Relaxed structures: P63/mmc C(0001) on Cmc21 Zn2PN3(100)

16 cells of C(0001) on 3 of Zn2PN3(100), with [11-20] along [001]; the film is strained by +0.2% and −4.1% in the plane and −0.3% along its normal. The learned potential PET-MAD placed the film on the substrate, for up to three pairs of terminations. DFT then relaxed up to 6 Å on each side of the interface, with the rest of the substrate held and the rest of the film rigid, and the same atoms of each slab alone.

The interface (C128N72P24Zn48), relaxed in r2SCAN+rVV10:
272
Lattice="4.9199 0 0 0 16.3134 0 0 0 44.8" pbc="T T F"
N 1.987 1.644 6.641
N 4.447 3.795 6.642
N 1.987 7.082 6.641
N 4.447 9.233 6.642
N 1.987 12.519 6.641
N 4.447 14.67 6.642
Zn 0.092 1.952 6.728
Zn 2.554 3.486 6.73
Zn 0.092 7.389 6.728
Zn 2.554 8.924 6.73
Zn 0.092 12.827 6.728
Zn 2.554 14.362 6.73
N 4.109 0.652 8.011
P 2.394 0.882 7.992
P 4.854 4.558 7.992
N 1.65 4.788 8.012
N 4.109 6.09 8.011
P 2.394 6.32 7.992
P 4.854 9.996 7.992
N 1.65 10.226 8.012
N 4.109 11.527 8.011
P 2.394 11.757 7.992
P 4.854 15.434 7.992
N 1.65 15.664 8.012
N 1.997 1.648 9.37
N 4.457 3.79 9.369
N 1.997 7.086 9.37
N 4.457 9.228 9.369
N 1.997 12.524 9.37
N 4.457 14.666 9.369
Zn 0.005 1.855 9.593
Zn 2.465 3.583 9.593
Zn 0.005 7.292 9.593
Zn 2.465 9.021 9.593
Zn 0.005 12.73 9.593
Zn 2.465 14.459 9.593
Zn 2.457 0.866 11.142
Zn 4.915 4.571 11.143
Zn 2.457 6.304 11.142
Zn 4.915 10.009 11.143
Zn 2.457 11.742 11.142
Zn 4.915 15.446 11.143
N 4.45 1.066 11.347
N 1.99 4.371 11.347
N 4.45 6.504 11.347
N 1.99 9.809 11.347
N 4.45 11.942 11.347
N 1.99 15.247 11.347
P 4.857 1.851 12.69
N 1.639 2.075 12.69
N 4.099 3.363 12.69
P 2.397 3.587 12.69
P 4.857 7.289 12.69
N 1.639 7.513 12.69
N 4.099 8.8 12.69
P 2.397 9.025 12.69
P 4.857 12.727 12.69
N 1.639 12.951 12.69
N 4.099 14.238 12.69
P 2.397 14.462 12.69
N 4.45 1.066 14.034
N 1.99 4.371 14.034
N 4.45 6.504 14.034
N 1.99 9.809 14.034
N 4.45 11.942 14.034
N 1.99 15.247 14.034
Zn 2.459 0.865 14.224
Zn 4.919 4.572 14.224
Zn 2.459 6.303 14.224
Zn 4.919 10.01 14.224
Zn 2.459 11.741 14.224
Zn 4.919 15.448 14.224
Zn 4.919 1.853 15.811
Zn 2.459 3.584 15.811
Zn 4.919 7.291 15.811
Zn 2.459 9.022 15.811
Zn 4.919 12.729 15.811
Zn 2.459 14.46 15.811
N 1.99 1.652 16.001
N 4.45 3.785 16.001
N 1.99 7.09 16.001
N 4.45 9.223 16.001
N 1.99 12.528 16.001
N 4.45 14.661 16.001
N 4.099 0.644 17.345
P 2.397 0.868 17.345
P 4.857 4.57 17.345
N 1.639 4.794 17.345
N 4.099 6.081 17.345
P 2.397 6.306 17.345
P 4.857 10.008 17.345
N 1.639 10.232 17.345
N 4.099 11.519 17.345
P 2.397 11.744 17.345
P 4.857 15.445 17.345
N 1.639 15.67 17.345
N 1.986 1.657 18.691
N 4.446 3.784 18.693
N 1.986 7.091 18.693
N 4.446 9.217 18.689
N 1.987 12.529 18.689
N 4.446 14.66 18.688
Zn 4.916 1.854 18.893
Zn 2.455 3.587 18.898
Zn 4.915 7.288 18.897
Zn 2.456 9.021 18.891
Zn 4.919 12.734 18.873
Zn 2.458 14.455 18.874
Zn 4.916 10.015 20.445
Zn 2.457 11.734 20.449
Zn 4.916 15.457 20.443
Zn 2.455 0.863 20.451
Zn 4.915 4.574 20.455
Zn 2.455 6.301 20.454
N 4.448 11.954 20.632
N 1.986 15.235 20.634
N 4.446 1.082 20.673
N 1.986 4.364 20.678
N 4.446 6.511 20.676
N 1.986 9.795 20.667
N 1.632 2.073 22.034
N 4.092 3.374 22.035
N 1.632 7.504 22.031
N 4.092 8.803 22.024
P 4.839 12.715 22.015
N 1.633 12.943 22.011
N 4.09 14.244 22.008
P 2.377 14.472 22.016
P 4.84 1.846 22.058
P 2.38 3.598 22.062
P 4.841 7.278 22.058
P 2.381 9.034 22.052
Zn 2.535 0.784 23.341
Zn 0.076 4.661 23.34
Zn 2.535 6.221 23.339
Zn 0.077 10.089 23.318
N 4.43 11.932 23.343
N 1.968 15.253 23.346
Zn 0.06 15.534 23.32
N 4.438 1.08 23.408
N 1.98 4.366 23.416
N 4.44 6.515 23.414
N 1.98 9.8 23.4
Zn 2.518 11.67 23.368
C 2.416 13.129 26.021
C 1.184 13.821 26.05
C 3.648 13.822 26.035
C 4.877 13.126 26.051
C 2.416 11.732 26.177
C 4.876 11.735 26.215
C 1.186 15.21 26.227
C 3.645 15.212 26.208
C 3.647 11.054 26.348
C 1.184 11.056 26.352
C 2.415 15.891 26.369
C 4.876 15.887 26.376
C 1.186 9.71 26.742
C 3.647 9.709 26.738
C 2.416 0.92 26.769
C 4.876 0.917 26.777
C 1.184 1.574 27.003
C 3.648 1.574 27.001
C 2.416 9.053 26.961
C 4.877 9.053 26.968
C 1.188 2.906 27.435
C 3.647 2.906 27.433
C 2.419 7.722 27.396
C 4.878 7.72 27.399
C 2.417 3.579 27.607
C 4.877 3.578 27.608
C 3.648 7.05 27.577
C 1.188 7.051 27.577
C 2.418 4.97 27.788
C 4.879 4.968 27.788
C 1.188 5.664 27.781
C 3.649 5.663 27.781
C 1.194 13.053 29.419
C 3.655 13.053 29.419
C 2.425 13.747 29.411
C 4.884 13.748 29.411
C 1.196 11.67 29.644
C 3.655 11.669 29.644
C 2.423 15.135 29.61
C 4.884 15.135 29.61
C 2.425 11.002 29.838
C 4.886 11.004 29.837
C 1.194 15.804 29.797
C 3.653 15.803 29.797
C 1.194 0.817 30.248
C 3.653 0.816 30.247
C 2.426 9.675 30.286
C 4.885 9.677 30.286
C 2.424 1.472 30.477
C 4.883 1.471 30.476
C 1.195 9.019 30.509
C 3.656 9.018 30.509
C 2.424 2.821 30.854
C 4.884 2.82 30.854
C 1.195 7.667 30.871
C 3.655 7.666 30.871
C 1.194 3.502 30.986
C 3.655 3.501 30.987
C 2.424 6.983 30.996
C 4.885 6.984 30.995
C 1.194 4.896 31.118
C 3.654 4.895 31.119
C 2.424 5.589 31.119
C 4.884 5.589 31.119
C 2.428 0.321 34.201
C 4.888 0.321 34.201
C 1.198 0.989 34.201
C 3.658 0.989 34.201
C 1.198 2.36 34.201
C 3.658 2.36 34.201
C 2.428 3.029 34.201
C 4.888 3.029 34.201
C 2.428 4.399 34.201
C 4.888 4.399 34.201
C 1.198 5.068 34.201
C 3.658 5.068 34.201
C 1.198 6.438 34.201
C 3.658 6.438 34.201
C 2.428 7.107 34.201
C 4.888 7.107 34.201
C 2.428 8.477 34.201
C 4.888 8.477 34.201
C 1.198 9.146 34.201
C 3.658 9.146 34.201
C 1.198 10.517 34.201
C 3.658 10.517 34.201
C 2.428 11.185 34.201
C 4.888 11.185 34.201
C 2.428 12.556 34.201
C 4.888 12.556 34.201
C 1.198 13.225 34.201
C 3.658 13.225 34.201
C 1.198 14.595 34.201
C 3.658 14.595 34.201
C 2.428 15.264 34.201
C 4.888 15.264 34.201
C 1.169 0.907 37.776
C 3.629 0.907 37.776
C 2.399 1.576 37.775
C 4.859 1.576 37.775
C 2.399 2.946 37.776
C 4.859 2.946 37.776
C 1.169 3.615 37.775
C 3.629 3.615 37.775
C 1.169 4.986 37.776
C 3.629 4.986 37.776
C 2.399 5.654 37.775
C 4.859 5.654 37.775
C 2.399 7.025 37.776
C 4.859 7.025 37.776
C 1.169 7.693 37.775
C 3.629 7.693 37.775
C 1.169 9.064 37.776
C 3.629 9.064 37.776
C 2.399 9.732 37.775
C 4.859 9.732 37.775
C 2.399 11.103 37.776
C 4.859 11.103 37.776
C 1.169 11.771 37.775
C 3.629 11.771 37.775
C 1.169 13.142 37.776
C 3.629 13.142 37.776
C 2.399 13.811 37.775
C 4.859 13.811 37.775
C 2.399 15.181 37.776
C 4.859 15.181 37.776
C 1.169 15.85 37.775
C 3.629 15.85 37.775

The strained slab of P63/mmc C(0001) alone (C128), relaxed in r2SCAN+rVV10:
128
Lattice="4.9199 0 0 0 16.3134 0 0 0 25.6" pbc="T T F"
C 2.396 12.968 6.877
C 4.858 12.97 6.878
C 1.167 13.669 6.868
C 3.626 13.666 6.87
C 1.171 15.065 7.041
C 3.629 15.064 7.042
C 2.397 11.575 7.078
C 4.859 11.577 7.079
C 2.4 15.745 7.209
C 4.859 15.743 7.209
C 1.168 10.899 7.256
C 3.628 10.903 7.256
C 2.398 0.767 7.649
C 4.859 0.766 7.65
C 1.168 9.566 7.703
C 3.629 9.569 7.704
C 1.169 1.419 7.9
C 3.629 1.418 7.899
C 2.399 8.915 7.951
C 4.858 8.914 7.952
C 1.168 2.746 8.366
C 3.627 2.746 8.365
C 2.4 7.585 8.409
C 4.859 7.584 8.409
C 2.397 3.42 8.556
C 4.857 3.417 8.555
C 1.17 6.908 8.588
C 3.629 6.907 8.588
C 2.396 4.813 8.768
C 4.856 4.809 8.767
C 1.165 5.512 8.775
C 3.627 5.511 8.773
C 2.403 13.497 10.349
C 1.173 12.799 10.387
C 3.634 12.8 10.386
C 4.863 13.497 10.353
C 2.404 14.893 10.51
C 4.864 14.893 10.512
C 1.176 11.421 10.657
C 3.637 11.422 10.657
C 1.174 15.569 10.685
C 3.634 15.568 10.686
C 2.406 10.757 10.865
C 4.866 10.754 10.864
C 1.178 0.584 11.141
C 3.636 0.583 11.142
C 2.408 9.433 11.336
C 4.867 9.43 11.332
C 2.407 1.236 11.386
C 4.867 1.235 11.382
C 1.178 8.775 11.57
C 3.638 8.774 11.571
C 2.413 2.571 11.82
C 4.873 2.57 11.82
C 1.181 7.424 11.95
C 1.183 3.25 11.983
C 3.643 3.249 11.982
C 3.642 7.422 11.951
C 2.41 6.739 12.075
C 4.872 6.736 12.076
C 1.186 4.642 12.166
C 3.642 4.64 12.166
C 2.415 5.34 12.182
C 4.873 5.335 12.184
C 1.188 0.59 15.34
C 3.648 0.59 15.34
C 1.188 1.96 15.341
C 3.648 1.96 15.341
C 2.418 2.629 15.34
C 4.878 2.629 15.34
C 2.418 4 15.341
C 4.878 4 15.341
C 1.188 4.668 15.34
C 3.648 4.668 15.34
C 1.188 6.039 15.341
C 3.648 6.039 15.341
C 2.418 6.708 15.34
C 4.878 6.708 15.34
C 2.418 8.078 15.341
C 4.878 8.078 15.341
C 1.188 8.747 15.34
C 3.648 8.747 15.34
C 1.188 10.117 15.341
C 3.648 10.117 15.341
C 2.418 10.786 15.34
C 4.878 10.786 15.34
C 2.418 12.156 15.341
C 4.878 12.156 15.341
C 1.188 12.825 15.34
C 3.648 12.825 15.34
C 1.188 14.196 15.341
C 3.648 14.196 15.341
C 2.418 14.864 15.34
C 4.878 14.864 15.34
C 2.418 16.235 15.341
C 4.878 16.235 15.341
C 1.159 0.508 18.916
C 3.619 0.508 18.916
C 2.389 1.176 18.915
C 4.849 1.176 18.915
C 2.389 2.547 18.916
C 4.849 2.547 18.916
C 1.159 3.215 18.915
C 3.619 3.215 18.915
C 1.159 4.586 18.916
C 3.619 4.586 18.916
C 2.389 5.255 18.915
C 4.849 5.255 18.915
C 2.389 6.625 18.916
C 4.849 6.625 18.916
C 1.159 7.294 18.915
C 3.619 7.294 18.915
C 1.159 8.665 18.916
C 3.619 8.665 18.916
C 2.389 9.333 18.915
C 4.849 9.333 18.915
C 2.389 10.704 18.916
C 4.849 10.704 18.916
C 1.159 11.372 18.915
C 3.619 11.372 18.915
C 1.159 12.743 18.916
C 3.619 12.743 18.916
C 2.389 13.411 18.915
C 4.849 13.411 18.915
C 2.389 14.782 18.916
C 4.849 14.782 18.916
C 1.159 15.45 18.915
C 3.619 15.45 18.915
